Relaxed structures from a DFT study of an adlayer of CN on Mo(321)

They can include metastable forms and reference structures, such as a clean host or a free molecule. Learned potentials proposed many of the starting structures, and made any amorphous part.

A slab (C7Mo66N7), relaxed in rev-vdW-DF2 with the first 30 atoms held:
80
Lattice="9.9571 0 0 -1.9914 11.1768 0 0 0 25" pbc="T T F"
Mo 0 0 6
Mo 7.966 1.863 6
Mo 5.974 3.726 6
Mo 3.983 5.588 6
Mo 1.991 7.451 6
Mo 0 9.314 6
Mo 2.987 0.532 6.841
Mo 0.996 2.395 6.841
Mo 8.961 4.258 6.841
Mo 6.97 6.121 6.841
Mo 4.978 7.983 6.841
Mo 2.987 9.846 6.841
Mo 5.974 1.065 7.683
Mo 3.983 2.927 7.683
Mo 1.991 4.79 7.683
Mo 0 6.653 7.683
Mo 7.966 8.516 7.683
Mo 5.974 10.379 7.683
Mo 8.961 1.597 8.525
Mo 6.97 3.46 8.525
Mo 4.978 5.322 8.525
Mo 2.987 7.185 8.525
Mo 0.996 9.048 8.525
Mo -0.996 10.911 8.525
Mo 3.983 0.266 9.366
Mo 1.991 2.129 9.366
Mo 0 3.992 9.366
Mo 7.966 5.854 9.366
Mo 5.974 7.717 9.366
Mo 3.983 9.58 9.366
Mo 4.98 2.651 10.149
Mo 6.975 0.795 10.205
Mo 2.99 4.521 10.175
Mo 0.99 6.388 10.181
Mo -1.005 8.25 10.186
Mo 6.977 10.11 10.173
Mo 8.015 3.198 11.027
Mo 0.038 1.315 11.1
Mo 6.037 5.051 11.081
Mo 4.034 6.922 11.077
Mo 2.027 8.758 11.056
Mo 0.031 10.629 11.105
Mo 2.995 1.853 11.938
Mo 1.05 3.696 11.908
Mo 7.031 7.43 11.922
Mo 5.013 9.293 11.916
Mo 2.987 11.109 11.913
Mo -0.941 5.543 11.963
Mo 6.055 2.318 12.632
Mo 4.102 4.189 12.636
Mo 8.007 0.444 12.674
Mo 2.085 6.041 12.686
Mo 0.093 7.926 12.687
Mo 7.986 9.824 12.708
Mo 8.836 2.907 13.566
Mo 6.85 4.834 13.672
Mo 4.873 6.705 13.682
Mo 0.875 10.45 13.665
Mo 0.949 1.086 13.752
Mo 2.829 8.571 13.84
Mo 3.962 1.789 14.305
Mo 7.875 7.394 14.323
Mo 3.999 11.133 14.297
Mo 1.969 3.691 14.396
Mo 5.829 9.164 14.39
C 6.953 2.84 14.536
C 4.934 4.766 14.549
Mo -0.063 5.52 14.462
C 2.941 6.637 14.585
C 0.848 8.534 14.61
C -1.204 10.415 14.638
N 5.994 1.961 14.799
N 3.974 3.844 14.766
N 2.014 5.724 14.813
N -0.055 7.578 14.837
N 7.887 9.439 14.856
N 0.318 2.43 15.192
C -0.017 3.668 15.363
C 3.819 9.246 15.479
N 4.683 9.868 16.13

A slab (C9Mo66N9), relaxed in rev-vdW-DF2 with the first 30 atoms held:
84
Lattice="9.9571 0 0 -1.9914 11.1768 0 0 0 25" pbc="T T F"
Mo 0 0 6
Mo 7.966 1.863 6
Mo 5.974 3.726 6
Mo 3.983 5.588 6
Mo 1.991 7.451 6
Mo 0 9.314 6
Mo 2.987 0.532 6.841
Mo 0.996 2.395 6.841
Mo 8.961 4.258 6.841
Mo 6.97 6.121 6.841
Mo 4.978 7.983 6.841
Mo 2.987 9.846 6.841
Mo 5.974 1.065 7.683
Mo 3.983 2.927 7.683
Mo 1.991 4.79 7.683
Mo 0 6.653 7.683
Mo 7.966 8.516 7.683
Mo 5.974 10.379 7.683
Mo 8.961 1.597 8.525
Mo 6.97 3.46 8.525
Mo 4.978 5.322 8.525
Mo 2.987 7.185 8.525
Mo 0.996 9.048 8.525
Mo -0.996 10.911 8.525
Mo 3.983 0.266 9.366
Mo 1.991 2.129 9.366
Mo 0 3.992 9.366
Mo 7.966 5.854 9.366
Mo 5.974 7.717 9.366
Mo 3.983 9.58 9.366
Mo 6.968 0.788 10.173
Mo 4.973 2.654 10.17
Mo 2.986 4.513 10.173
Mo 0.99 6.379 10.17
Mo -0.997 8.239 10.173
Mo 6.964 10.105 10.17
Mo 0.043 1.322 11.058
Mo 8.023 3.191 11.09
Mo 6.017 5.048 11.058
Mo 4.04 6.916 11.09
Mo 2.034 8.773 11.058
Mo 0.057 10.642 11.09
Mo 3.042 1.816 11.923
Mo -0.941 5.542 11.923
Mo 5.034 9.267 11.923
Mo 1.017 3.675 11.972
Mo 6.991 7.401 11.972
Mo 3.008 11.126 11.972
Mo 6.067 2.327 12.611
Mo 2.084 6.052 12.611
Mo 8.058 9.778 12.612
Mo 8.052 0.459 12.674
Mo 4.069 4.185 12.674
Mo 0.086 7.91 12.674
Mo 0.781 1.135 13.712
Mo 6.756 4.861 13.712
Mo 2.773 8.587 13.712
Mo 8.756 3.028 13.832
Mo 4.773 6.754 13.831
Mo 0.79 10.479 13.832
Mo 3.908 1.879 14.412
Mo 1.891 3.692 14.442
Mo -0.074 5.604 14.412
Mo 7.865 7.417 14.442
Mo 5.9 9.329 14.412
Mo 3.882 11.143 14.443
C 6.759 2.921 14.485
C 2.776 6.646 14.485
C -1.207 10.371 14.485
C 8.849 1.121 14.599
C 4.866 4.847 14.6
C 0.883 8.572 14.599
N 7.93 0.195 14.8
N 5.861 1.996 14.793
N 3.948 3.921 14.801
N 1.878 5.722 14.793
N -0.035 7.646 14.801
N 7.852 9.447 14.793
N 2.474 0.729 15.376
N 8.448 4.454 15.377
N 4.465 8.18 15.377
C 1.946 1.901 15.469
C 7.921 5.627 15.469
C 3.938 9.352 15.47

A slab (C9Mo66N9), relaxed in rev-vdW-DF2 with the first 30 atoms held:
84
Lattice="9.9571 0 0 -1.9914 11.1768 0 0 0 25" pbc="T T F"
Mo 0 0 6
Mo 7.966 1.863 6
Mo 5.974 3.726 6
Mo 3.983 5.588 6
Mo 1.991 7.451 6
Mo 0 9.314 6
Mo 2.987 0.532 6.841
Mo 0.996 2.395 6.841
Mo 8.961 4.258 6.841
Mo 6.97 6.121 6.841
Mo 4.978 7.983 6.841
Mo 2.987 9.846 6.841
Mo 5.974 1.065 7.683
Mo 3.983 2.927 7.683
Mo 1.991 4.79 7.683
Mo 0 6.653 7.683
Mo 7.966 8.516 7.683
Mo 5.974 10.379 7.683
Mo 8.961 1.597 8.525
Mo 6.97 3.46 8.525
Mo 4.978 5.322 8.525
Mo 2.987 7.185 8.525
Mo 0.996 9.048 8.525
Mo -0.996 10.911 8.525
Mo 3.983 0.266 9.366
Mo 1.991 2.129 9.366
Mo 0 3.992 9.366
Mo 7.966 5.854 9.366
Mo 5.974 7.717 9.366
Mo 3.983 9.58 9.366
Mo 6.972 0.792 10.168
Mo 4.976 2.655 10.168
Mo 2.977 4.513 10.175
Mo 0.991 6.379 10.176
Mo -0.998 8.238 10.175
Mo 6.967 10.106 10.164
Mo 0.043 1.325 11.069
Mo 8.026 3.193 11.091
Mo 6.021 5.048 11.057
Mo 4.03 6.912 11.068
Mo 2.021 8.778 11.062
Mo 0.046 10.642 11.091
Mo 3.032 1.815 11.919
Mo -0.928 5.542 11.939
Mo 5.009 9.288 11.896
Mo 1.025 3.675 11.989
Mo 6.999 7.41 11.952
Mo 3.006 11.132 11.978
Mo 6.07 2.323 12.6
Mo 2.092 6.085 12.635
Mo 8.058 9.768 12.617
Mo 8.05 0.434 12.668
Mo 4.058 4.185 12.665
Mo 0.095 7.911 12.679
Mo 0.756 1.117 13.744
Mo 6.764 4.842 13.699
Mo 4.815 6.743 13.654
Mo 2.793 8.606 13.742
Mo 8.76 3 13.832
Mo 0.767 10.479 13.836
Mo 3.897 1.889 14.397
Mo -0.025 5.62 14.433
Mo 7.864 7.392 14.437
Mo 5.85 9.245 14.392
Mo 3.854 11.135 14.429
C 6.759 2.909 14.476
Mo 1.913 3.716 14.459
C 2.895 6.692 14.532
C -1.239 10.348 14.513
C 8.81 1.076 14.6
C 4.879 4.861 14.569
C 0.862 8.579 14.585
N 7.882 0.15 14.798
N 5.858 1.974 14.762
N 3.967 3.938 14.798
N 1.963 5.762 14.787
N -0.033 7.645 14.826
N 7.827 9.417 14.801
N 2.465 0.736 15.36
N 8.486 4.435 15.357
C 1.95 1.914 15.468
C 7.949 5.6 15.452
C 4.201 9.188 15.569
N 3.076 9.585 15.901

A slab (C9Mo66N9), relaxed in rev-vdW-DF2 with the first 30 atoms held:
84
Lattice="9.9571 0 0 -1.9914 11.1768 0 0 0 25" pbc="T T F"
Mo 0 0 6
Mo 7.966 1.863 6
Mo 5.974 3.726 6
Mo 3.983 5.588 6
Mo 1.991 7.451 6
Mo 0 9.314 6
Mo 2.987 0.532 6.841
Mo 0.996 2.395 6.841
Mo 8.961 4.258 6.841
Mo 6.97 6.121 6.841
Mo 4.978 7.983 6.841
Mo 2.987 9.846 6.841
Mo 5.974 1.065 7.683
Mo 3.983 2.927 7.683
Mo 1.991 4.79 7.683
Mo 0 6.653 7.683
Mo 7.966 8.516 7.683
Mo 5.974 10.379 7.683
Mo 8.961 1.597 8.525
Mo 6.97 3.46 8.525
Mo 4.978 5.322 8.525
Mo 2.987 7.185 8.525
Mo 0.996 9.048 8.525
Mo -0.996 10.911 8.525
Mo 3.983 0.266 9.366
Mo 1.991 2.129 9.366
Mo 0 3.992 9.366
Mo 7.966 5.854 9.366
Mo 5.974 7.717 9.366
Mo 3.983 9.58 9.366
Mo 6.976 0.794 10.164
Mo 4.975 2.657 10.167
Mo 2.978 4.51 10.174
Mo 0.989 6.381 10.175
Mo -1.004 8.239 10.181
Mo 6.962 10.107 10.169
Mo 2.008 8.771 11.04
Mo 0.048 1.321 11.072
Mo 8.027 3.192 11.093
Mo 6.024 5.046 11.053
Mo 4.029 6.915 11.065
Mo 0.039 10.64 11.095
Mo 3.035 1.815 11.923
Mo -0.924 5.545 11.935
Mo 5.008 9.287 11.906
Mo 2.998 11.13 11.947
Mo 1.028 3.676 11.988
Mo 7 7.411 11.951
Mo 6.071 2.309 12.603
Mo 2.093 6.078 12.629
Mo 8.036 9.757 12.642
Mo 8.054 0.437 12.676
Mo 4.069 4.18 12.663
Mo 0.094 7.915 12.692
Mo 4.83 6.733 13.634
Mo 0.775 1.112 13.744
Mo 6.779 4.845 13.689
Mo 8.774 3.007 13.827
Mo 2.826 8.612 13.764
Mo 0.776 10.471 13.833
Mo 3.92 1.886 14.407
Mo -0.017 5.625 14.432
Mo 7.859 7.404 14.443
Mo 5.816 9.258 14.447
Mo 3.895 11.15 14.367
C 6.772 2.917 14.48
Mo 1.925 3.71 14.457
C 2.914 6.672 14.511
C -1.249 10.345 14.528
C 8.836 1.086 14.597
C 4.896 4.855 14.566
C 0.888 8.578 14.613
N 7.908 0.157 14.779
N 5.875 1.992 14.778
N 3.98 3.936 14.796
N 1.976 5.754 14.784
N -0.021 7.65 14.835
N 7.81 9.425 14.833
N 2.482 0.726 15.35
N 8.489 4.443 15.35
C 7.959 5.611 15.447
C 1.969 1.907 15.463
C 3.741 9.178 15.503
N 4.49 9.614 16.362

A slab (C9Mo66N9), relaxed in rev-vdW-DF2 with the first 30 atoms held:
84
Lattice="9.9571 0 0 -1.9914 11.1768 0 0 0 25" pbc="T T F"
Mo 0 0 6
Mo 7.966 1.863 6
Mo 5.974 3.726 6
Mo 3.983 5.588 6
Mo 1.991 7.451 6
Mo 0 9.314 6
Mo 2.987 0.532 6.841
Mo 0.996 2.395 6.841
Mo 8.961 4.258 6.841
Mo 6.97 6.121 6.841
Mo 4.978 7.983 6.841
Mo 2.987 9.846 6.841
Mo 5.974 1.065 7.683
Mo 3.983 2.927 7.683
Mo 1.991 4.79 7.683
Mo 0 6.653 7.683
Mo 7.966 8.516 7.683
Mo 5.974 10.379 7.683
Mo 8.961 1.597 8.525
Mo 6.97 3.46 8.525
Mo 4.978 5.322 8.525
Mo 2.987 7.185 8.525
Mo 0.996 9.048 8.525
Mo -0.996 10.911 8.525
Mo 3.983 0.266 9.366
Mo 1.991 2.129 9.366
Mo 0 3.992 9.366
Mo 7.966 5.854 9.366
Mo 5.974 7.717 9.366
Mo 3.983 9.58 9.366
Mo 6.973 0.786 10.18
Mo 4.985 2.664 10.159
Mo 2.994 4.531 10.154
Mo 0.989 6.387 10.166
Mo -1.024 8.236 10.19
Mo 6.953 10.088 10.196
Mo 2.013 8.768 11.038
Mo 0.036 1.322 11.072
Mo 8.012 3.186 11.092
Mo 6.024 5.061 11.082
Mo 4.03 6.924 11.061
Mo 0.031 10.63 11.08
Mo 3.013 1.837 11.878
Mo 1.023 3.709 11.919
Mo -0.939 5.55 11.915
Mo 3.018 11.109 11.912
Mo 7.007 7.405 12.026
Mo 5.025 9.25 11.991
Mo 6.045 2.3 12.623
Mo 4.074 4.186 12.645
Mo 2.114 6.069 12.627
Mo 8.053 0.436 12.687
Mo 0.082 7.902 12.673
Mo 8.032 9.758 12.688
Mo 0.83 10.475 13.647
Mo 0.851 1.155 13.662
Mo 2.799 8.578 13.744
Mo 8.794 2.992 13.812
Mo 6.778 4.809 13.754
Mo 4.818 6.682 13.817
Mo 3.844 1.775 14.264
Mo 1.879 3.655 14.293
Mo -0.042 5.633 14.387
Mo 3.919 11.156 14.352
C 6.748 2.881 14.521
C 8.906 1.108 14.58
C 4.836 4.718 14.571
C 2.871 6.632 14.553
C 0.877 8.583 14.573
Mo 5.889 9.343 14.64
C -1.07 10.441 14.558
Mo 7.861 7.442 14.696
N 7.97 0.2 14.822
N 5.851 1.958 14.795
N 3.898 3.805 14.78
N 1.926 5.716 14.77
N -0.037 7.67 14.847
N 7.944 9.535 14.84
N 8.543 4.375 15.354
C 8.032 5.541 15.477
C 3.623 9.27 15.487
C 5.698 7.296 15.551
N 4.282 9.882 16.317
N 6.415 7.862 16.38

A slab (C10Mo66N10), relaxed in rev-vdW-DF2 with the first 30 atoms held:
86
Lattice="9.9571 0 0 -1.9914 11.1768 0 0 0 25" pbc="T T F"
Mo 0 0 6
Mo 7.966 1.863 6
Mo 5.974 3.726 6
Mo 3.983 5.588 6
Mo 1.991 7.451 6
Mo 0 9.314 6
Mo 2.987 0.532 6.841
Mo 0.996 2.395 6.841
Mo 8.961 4.258 6.841
Mo 6.97 6.121 6.841
Mo 4.978 7.983 6.841
Mo 2.987 9.846 6.841
Mo 5.974 1.065 7.683
Mo 3.983 2.927 7.683
Mo 1.991 4.79 7.683
Mo 0 6.653 7.683
Mo 7.966 8.516 7.683
Mo 5.974 10.379 7.683
Mo 8.961 1.597 8.525
Mo 6.97 3.46 8.525
Mo 4.978 5.322 8.525
Mo 2.987 7.185 8.525
Mo 0.996 9.048 8.525
Mo -0.996 10.911 8.525
Mo 3.983 0.266 9.366
Mo 1.991 2.129 9.366
Mo 0 3.992 9.366
Mo 7.966 5.854 9.366
Mo 5.974 7.717 9.366
Mo 3.983 9.58 9.366
Mo 6.979 0.781 10.17
Mo 4.975 2.66 10.158
Mo 2.981 4.517 10.168
Mo 0.989 6.38 10.172
Mo -1.014 8.237 10.186
Mo 6.952 10.091 10.185
Mo 4.021 6.927 11.046
Mo 2.003 8.774 11.039
Mo 0.047 1.318 11.064
Mo 8.028 3.187 11.072
Mo 6.019 5.06 11.057
Mo 0.031 10.64 11.098
Mo 3.041 1.815 11.909
Mo -0.912 5.541 11.911
Mo 3.006 11.119 11.928
Mo 1.043 3.684 11.976
Mo 7.004 7.395 11.988
Mo 5.016 9.251 11.975
Mo 6.074 2.318 12.58
Mo 2.119 6.084 12.628
Mo 8.058 0.432 12.671
Mo 4.077 4.19 12.661
Mo 0.082 7.907 12.678
Mo 8.021 9.73 12.664
Mo 0.796 1.124 13.717
Mo 6.808 4.843 13.692
Mo 2.785 8.611 13.749
Mo 8.785 3 13.767
Mo 4.83 6.726 13.765
Mo 0.774 10.468 13.827
Mo 5.906 0.004 14.344
Mo 3.922 1.88 14.384
C 6.786 2.921 14.446
Mo 1.926 3.715 14.446
Mo -0.028 5.626 14.403
C 2.877 6.687 14.536
C -1.219 10.367 14.508
C 8.862 1.11 14.575
C 4.91 4.803 14.554
C 0.844 8.572 14.591
Mo 5.815 9.335 14.642
N 5.88 2.006 14.748
Mo 7.824 7.403 14.671
N 7.931 0.201 14.807
N 3.98 3.908 14.801
N 1.95 5.757 14.788
N -0.065 7.644 14.846
N 7.83 9.473 14.853
N 2.5 0.733 15.352
N 8.574 4.359 15.366
C 1.966 1.905 15.455
C 8.023 5.51 15.456
C 5.67 7.286 15.544
C 3.581 9.306 15.498
N 4.253 9.901 16.332
N 6.373 7.812 16.402

A slab (C10Mo66N10), relaxed in rev-vdW-DF2 with the first 30 atoms held:
86
Lattice="9.9571 0 0 -1.9914 11.1768 0 0 0 25" pbc="T T F"
Mo 0 0 6
Mo 7.966 1.863 6
Mo 5.974 3.726 6
Mo 3.983 5.588 6
Mo 1.991 7.451 6
Mo 0 9.314 6
Mo 2.987 0.532 6.841
Mo 0.996 2.395 6.841
Mo 8.961 4.258 6.841
Mo 6.97 6.121 6.841
Mo 4.978 7.983 6.841
Mo 2.987 9.846 6.841
Mo 5.974 1.065 7.683
Mo 3.983 2.927 7.683
Mo 1.991 4.79 7.683
Mo 0 6.653 7.683
Mo 7.966 8.516 7.683
Mo 5.974 10.379 7.683
Mo 8.961 1.597 8.525
Mo 6.97 3.46 8.525
Mo 4.978 5.322 8.525
Mo 2.987 7.185 8.525
Mo 0.996 9.048 8.525
Mo -0.996 10.911 8.525
Mo 3.983 0.266 9.366
Mo 1.991 2.129 9.366
Mo 0 3.992 9.366
Mo 7.966 5.854 9.366
Mo 5.974 7.717 9.366
Mo 3.983 9.58 9.366
Mo 6.965 0.785 10.177
Mo 4.972 2.653 10.162
Mo 2.973 4.522 10.173
Mo 0.992 6.371 10.181
Mo -1.001 8.24 10.161
Mo 6.955 10.108 10.172
Mo 7.998 3.181 11.037
Mo 2.029 8.766 11.033
Mo 0.031 1.338 11.059
Mo 6.011 5.054 11.077
Mo 4.011 6.922 11.069
Mo 0.033 10.64 11.067
Mo 3.025 1.838 11.901
Mo -0.947 5.543 11.944
Mo 7.005 7.416 11.906
Mo 3.036 11.131 11.94
Mo 1.039 3.677 11.988
Mo 5.027 9.268 11.979
Mo 6.077 2.315 12.633
Mo 0.116 7.914 12.634
Mo 8.045 9.742 12.649
Mo 8.079 0.434 12.684
Mo 4.055 4.145 12.661
Mo 2.098 6.019 12.694
Mo 0.86 10.417 13.622
Mo 8.805 2.981 13.726
Mo 6.812 4.821 13.658
Mo 2.842 8.575 13.736
Mo 0.894 1.094 13.768
Mo 4.87 6.675 13.765
Mo 5.944 0.002 14.39
Mo 3.88 1.795 14.412
Mo -0.048 5.595 14.403
Mo 7.886 7.396 14.383
C 6.857 2.926 14.537
N 4.921 4.753 14.521
C 0.878 8.532 14.546
C -1.06 10.338 14.516
C 8.913 1.067 14.572
C 2.926 6.671 14.577
Mo 5.907 9.295 14.627
Mo 1.92 3.717 14.661
N 7.982 0.175 14.84
N 5.921 2.021 14.802
C 3.965 3.872 14.784
N -0.039 7.607 14.799
N 7.951 9.451 14.788
N 2.009 5.766 14.854
C 1.852 1.593 15.497
C -0.353 3.662 15.484
C 5.858 7.185 15.483
C 3.665 9.248 15.484
N 2.61 2.057 16.343
N 0.347 4.228 16.312
N 6.602 7.7 16.31
N 4.368 9.801 16.319

A slab (C10Mo66N10), relaxed in rev-vdW-DF2 with the first 30 atoms held:
86
Lattice="9.9571 0 0 -1.9914 11.1768 0 0 0 25" pbc="T T F"
Mo 0 0 6
Mo 7.966 1.863 6
Mo 5.974 3.726 6
Mo 3.983 5.588 6
Mo 1.991 7.451 6
Mo 0 9.314 6
Mo 2.987 0.532 6.841
Mo 0.996 2.395 6.841
Mo 8.961 4.258 6.841
Mo 6.97 6.121 6.841
Mo 4.978 7.983 6.841
Mo 2.987 9.846 6.841
Mo 5.974 1.065 7.683
Mo 3.983 2.927 7.683
Mo 1.991 4.79 7.683
Mo 0 6.653 7.683
Mo 7.966 8.516 7.683
Mo 5.974 10.379 7.683
Mo 8.961 1.597 8.525
Mo 6.97 3.46 8.525
Mo 4.978 5.322 8.525
Mo 2.987 7.185 8.525
Mo 0.996 9.048 8.525
Mo -0.996 10.911 8.525
Mo 3.983 0.266 9.366
Mo 1.991 2.129 9.366
Mo 0 3.992 9.366
Mo 7.966 5.854 9.366
Mo 5.974 7.717 9.366
Mo 3.983 9.58 9.366
Mo 6.981 0.782 10.173
Mo 4.973 2.647 10.16
Mo 2.971 4.519 10.165
Mo 0.983 6.374 10.187
Mo -1.002 8.234 10.178
Mo 6.957 10.093 10.18
Mo 6.001 5.052 10.993
Mo 4.014 6.924 11.045
Mo 2.021 8.781 11.042
Mo 0.054 1.319 11.064
Mo 8.033 3.185 11.068
Mo 0.037 10.633 11.101
Mo 3.047 1.811 11.908
Mo 7.002 7.387 11.938
Mo 3.021 11.12 11.945
Mo 1.023 3.679 12.008
Mo -0.915 5.548 11.957
Mo 5.025 9.262 11.982
Mo 6.1 2.327 12.593
Mo 4.051 4.173 12.639
Mo 8.078 0.444 12.675
Mo 2.128 6.085 12.655
Mo 0.105 7.902 12.691
Mo 8.02 9.713 12.653
Mo 6.721 4.824 13.529
Mo 0.799 1.119 13.718
Mo 4.865 6.758 13.758
Mo 2.809 8.62 13.788
Mo 0.786 10.457 13.799
Mo 8.808 3.097 13.937
Mo 3.953 1.865 14.375
Mo 3.944 11.174 14.36
C 6.821 2.938 14.492
Mo 1.968 3.706 14.476
C 4.9 4.822 14.515
Mo 0.057 5.612 14.484
C -1.221 10.354 14.492
C 8.869 1.139 14.59
C 2.937 6.695 14.557
Mo 7.889 7.31 14.58
N 0.878 8.589 14.597
Mo 5.854 9.313 14.643
N 7.955 0.196 14.793
N 5.911 2.018 14.764
N 4.006 3.905 14.787
N 2.034 5.76 14.834
C -0.011 7.64 14.841
N 7.868 9.414 14.831
C 8.026 5.208 15.159
N 2.522 0.71 15.334
C 2.001 1.886 15.449
C 5.755 7.24 15.544
C 3.638 9.3 15.53
N 8.824 4.31 15.66
N 6.507 7.656 16.41
N 4.347 9.857 16.359

A slab (C10Mo66N10), relaxed in rev-vdW-DF2 with the first 30 atoms held:
86
Lattice="9.9571 0 0 -1.9914 11.1768 0 0 0 25" pbc="T T F"
Mo 0 0 6
Mo 7.966 1.863 6
Mo 5.974 3.726 6
Mo 3.983 5.588 6
Mo 1.991 7.451 6
Mo 0 9.314 6
Mo 2.987 0.532 6.841
Mo 0.996 2.395 6.841
Mo 8.961 4.258 6.841
Mo 6.97 6.121 6.841
Mo 4.978 7.983 6.841
Mo 2.987 9.846 6.841
Mo 5.974 1.065 7.683
Mo 3.983 2.927 7.683
Mo 1.991 4.79 7.683
Mo 0 6.653 7.683
Mo 7.966 8.516 7.683
Mo 5.974 10.379 7.683
Mo 8.961 1.597 8.525
Mo 6.97 3.46 8.525
Mo 4.978 5.322 8.525
Mo 2.987 7.185 8.525
Mo 0.996 9.048 8.525
Mo -0.996 10.911 8.525
Mo 3.983 0.266 9.366
Mo 1.991 2.129 9.366
Mo 0 3.992 9.366
Mo 7.966 5.854 9.366
Mo 5.974 7.717 9.366
Mo 3.983 9.58 9.366
Mo 6.962 0.79 10.16
Mo 4.963 2.658 10.175
Mo 2.981 4.51 10.178
Mo 0.992 6.378 10.162
Mo -1.01 8.246 10.172
Mo 6.963 10.098 10.178
Mo 0.034 1.319 11.036
Mo 4.022 6.904 11.048
Mo 7.995 3.191 11.072
Mo 6.007 5.065 11.058
Mo 2.025 8.776 11.072
Mo 0.028 10.649 11.056
Mo 1.043 3.679 11.943
Mo -0.958 5.564 11.892
Mo 5.028 9.269 11.934
Mo 3.022 11.147 11.895
Mo 3.028 1.822 11.992
Mo 7.012 7.398 11.997
Mo 8.072 0.463 12.634
Mo 2.098 6.044 12.639
Mo 6.048 2.288 12.656
Mo 4.093 4.161 12.69
Mo 0.075 7.886 12.652
Mo 8.076 9.751 12.683
Mo 8.818 2.977 13.621
Mo 2.86 8.556 13.624
Mo 0.831 1.116 13.741
Mo 6.877 4.814 13.791
Mo 4.821 6.697 13.757
Mo 0.901 10.402 13.764
Mo 1.94 3.728 14.422
Mo -0.101 5.543 14.383
Mo 5.931 9.313 14.388
Mo 3.894 11.125 14.381
C 6.904 2.882 14.527
C 0.935 8.477 14.517
C 8.834 1.078 14.55
Mo 3.893 1.844 14.641
N 4.928 4.801 14.571
C 2.851 6.678 14.552
Mo 7.899 7.447 14.645
C -1.05 10.386 14.57
N 7.916 0.154 14.801
N 5.948 2.01 14.799
C 3.995 3.909 14.827
N 1.946 5.741 14.807
N -0.016 7.596 14.791
N 7.977 9.49 14.838
C 1.656 1.779 15.489
C 7.848 5.331 15.506
C 5.658 7.392 15.495
C 1.877 10.889 15.498
N 4.617 0.219 16.322
N 2.333 2.333 16.344
N 8.603 5.848 16.323
N 6.341 7.973 16.327

A slab (C11Mo66N11), relaxed in rev-vdW-DF2 with the first 30 atoms held:
88
Lattice="9.9571 0 0 -1.9914 11.1768 0 0 0 25" pbc="T T F"
Mo 0 0 6
Mo 7.966 1.863 6
Mo 5.974 3.726 6
Mo 3.983 5.588 6
Mo 1.991 7.451 6
Mo 0 9.314 6
Mo 2.987 0.532 6.841
Mo 0.996 2.395 6.841
Mo 8.961 4.258 6.841
Mo 6.97 6.121 6.841
Mo 4.978 7.983 6.841
Mo 2.987 9.846 6.841
Mo 5.974 1.065 7.683
Mo 3.983 2.927 7.683
Mo 1.991 4.79 7.683
Mo 0 6.653 7.683
Mo 7.966 8.516 7.683
Mo 5.974 10.379 7.683
Mo 8.961 1.597 8.525
Mo 6.97 3.46 8.525
Mo 4.978 5.322 8.525
Mo 2.987 7.185 8.525
Mo 0.996 9.048 8.525
Mo -0.996 10.911 8.525
Mo 3.983 0.266 9.366
Mo 1.991 2.129 9.366
Mo 0 3.992 9.366
Mo 7.966 5.854 9.366
Mo 5.974 7.717 9.366
Mo 3.983 9.58 9.366
Mo 6.959 0.776 10.182
Mo 4.968 2.643 10.178
Mo 2.995 4.512 10.165
Mo 0.992 6.383 10.157
Mo -1.018 8.24 10.175
Mo 6.952 10.095 10.183
Mo 0.016 1.317 11.044
Mo 4.028 6.923 11.037
Mo 2.006 8.787 11.037
Mo 8.002 3.185 11.082
Mo 6.028 5.057 11.066
Mo 0.016 10.649 11.051
Mo 1.041 3.673 11.926
Mo -0.916 5.543 11.9
Mo 3.024 1.801 11.96
Mo 7.028 7.408 11.982
Mo 5.037 9.257 11.967
Mo 3.019 11.114 11.969
Mo 6.045 2.266 12.642
Mo 2.131 6.076 12.596
Mo 8.065 0.427 12.676
Mo 4.09 4.165 12.657
Mo 0.097 7.91 12.653
Mo 8.066 9.76 12.675
Mo 6.823 4.819 13.699
Mo 4.861 6.702 13.738
Mo 2.844 8.566 13.718
Mo 0.827 10.426 13.742
Mo 0.817 1.132 13.751
Mo 8.778 2.976 13.761
Mo 1.959 3.736 14.339
Mo -0.005 5.612 14.367
C 6.786 2.911 14.477
C 4.93 4.785 14.534
C 2.917 6.648 14.501
C 0.904 8.519 14.543
Mo 5.857 0.001 14.602
C 8.836 1.096 14.57
Mo 3.849 1.879 14.608
Mo 7.886 7.403 14.63
Mo 5.874 9.324 14.597
C -1.11 10.388 14.559
N 7.904 0.191 14.842
N 5.872 2.03 14.827
N 3.983 3.907 14.798
N 1.972 5.746 14.75
N -0.012 7.619 14.832
N 7.919 9.481 14.84
N 8.61 4.353 15.334
C 8.057 5.502 15.44
C 1.612 1.857 15.488
C 5.753 7.256 15.49
C 3.723 9.123 15.475
C 1.686 11.012 15.505
N 4.361 0.426 16.335
N 2.287 2.467 16.307
N 6.451 7.787 16.35
N 4.407 9.71 16.312
